Relaxed crystal structures

CsLi(NH2)2 (P6222), relaxed in r2SCAN+rVV10:
{"group": "P6_222", "cell": {"a": 6.229, "c": 8.25}, "sites": [["Li", "3b", 0, 0, 0.5], ["Cs", "3c", 0.5, 0, 0], ["N", "6i", 0.1454, 0.2908, 0], ["H", "12k", 0.3123, 0.4087, 0.9477]]}

CsLi(N3)2 (I-42d), relaxed in r2SCAN+rVV10:
{"group": "I-42d", "cell": {"a": 8.72, "c": 7.639}, "sites": [["Li", "4a", 0, 0, 0], ["Cs", "4b", 0, 0, 0.5], ["N", "8d", 0.1621, 0.25, 0.125], ["N", "16e", 0.1628, 0.1158, 0.1373]]}

CsLi(N3)2 (I-42d), relaxed in r2SCAN:
{"group": "I-42d", "cell": {"a": 8.801, "c": 7.805}, "sites": [["Li", "4a", 0, 0, 0], ["Cs", "4b", 0, 0, 0.5], ["N", "8d", 0.1581, 0.25, 0.125], ["N", "16e", 0.1587, 0.1171, 0.1387]]}

CsLi(N3)2 (Cmcm), relaxed in r2SCAN+rVV10:
{"group": "Cmcm", "cell": {"a": 5.619, "b": 11.545, "c": 9.188}, "sites": [["Li", "4c", 0, 0.1919, 0.25], ["Cs", "4c", 0, 0.519, 0.25], ["N", "4a", 0, 0, 0], ["N", "8f", 0, 0.0762, 0.0844], ["N", "4c", 0, 0.7938, 0.25], ["N", "8g", 0.2085, 0.793, 0.25]]}

CsLi(N3)2 (P21/m), relaxed in r2SCAN+rVV10:
{"group": "P2_1/m", "cell": {"a": 5.646, "b": 6.59, "c": 7.788, "beta": 98.98}, "sites": [["Li", "2e", 0.2546, 0.25, 0.2569], ["Cs", "2e", 0.3609, 0.25, 0.7537], ["N", "2a", 0, 0, 0], ["N", "4f", 0.188, 0.0123, 0.0886], ["N", "2e", 0.5781, 0.25, 0.393], ["N", "2e", 0.7868, 0.25, 0.3962], ["N", "2e", 0.9948, 0.25, 0.4019]]}

CsLi(N3)2 (P21/c), relaxed in r2SCAN+rVV10:
{"group": "P2_1/c", "cell": {"a": 8.997, "b": 6.557, "c": 10.83, "beta": 117.67}, "sites": [["Cs", "4e", 0.266, 0.2253, 0.3266], ["Li", "4e", 0.2498, 0.75, 0.5013], ["N", "2a", 0, 0, 0], ["N", "2c", 0, 0, 0.5], ["N", "4e", 0.0479, 0.5536, 0.9212], ["N", "4e", 0.1384, 0.0113, 0.0166], ["N", "4e", 0.3768, 0.7349, 0.3951], ["N", "4e", 0.386, 0.689, 0.2941], ["N", "4e", 0.3967, 0.6396, 0.1946]]}

FrLi(N3)2 (I-42d), relaxed in r2SCAN+rVV10:
{"group": "I-42d", "cell": {"a": 8.812, "c": 7.8}, "sites": [["Li", "4a", 0, 0, 0], ["Fr", "4b", 0, 0, 0.5], ["N", "8d", 0.1585, 0.25, 0.125], ["N", "16e", 0.1592, 0.117, 0.1346]]}

CsLi2(NH2)3 (Cmcm), relaxed in r2SCAN:
{"group": "Cmcm", "cell": {"a": 8.723, "b": 11.147, "c": 5.396}, "sites": [["Cs", "4c", 0, 0.7073, 0.25], ["Li", "8e", 0.1432, 0, 0], ["N", "4c", 0, 0.0957, 0.25], ["N", "8g", 0.2712, 0.9036, 0.25], ["H", "8g", 0.0903, 0.154, 0.25], ["H", "8g", 0.3784, 0.9404, 0.25], ["H", "8g", 0.2956, 0.8142, 0.25]]}
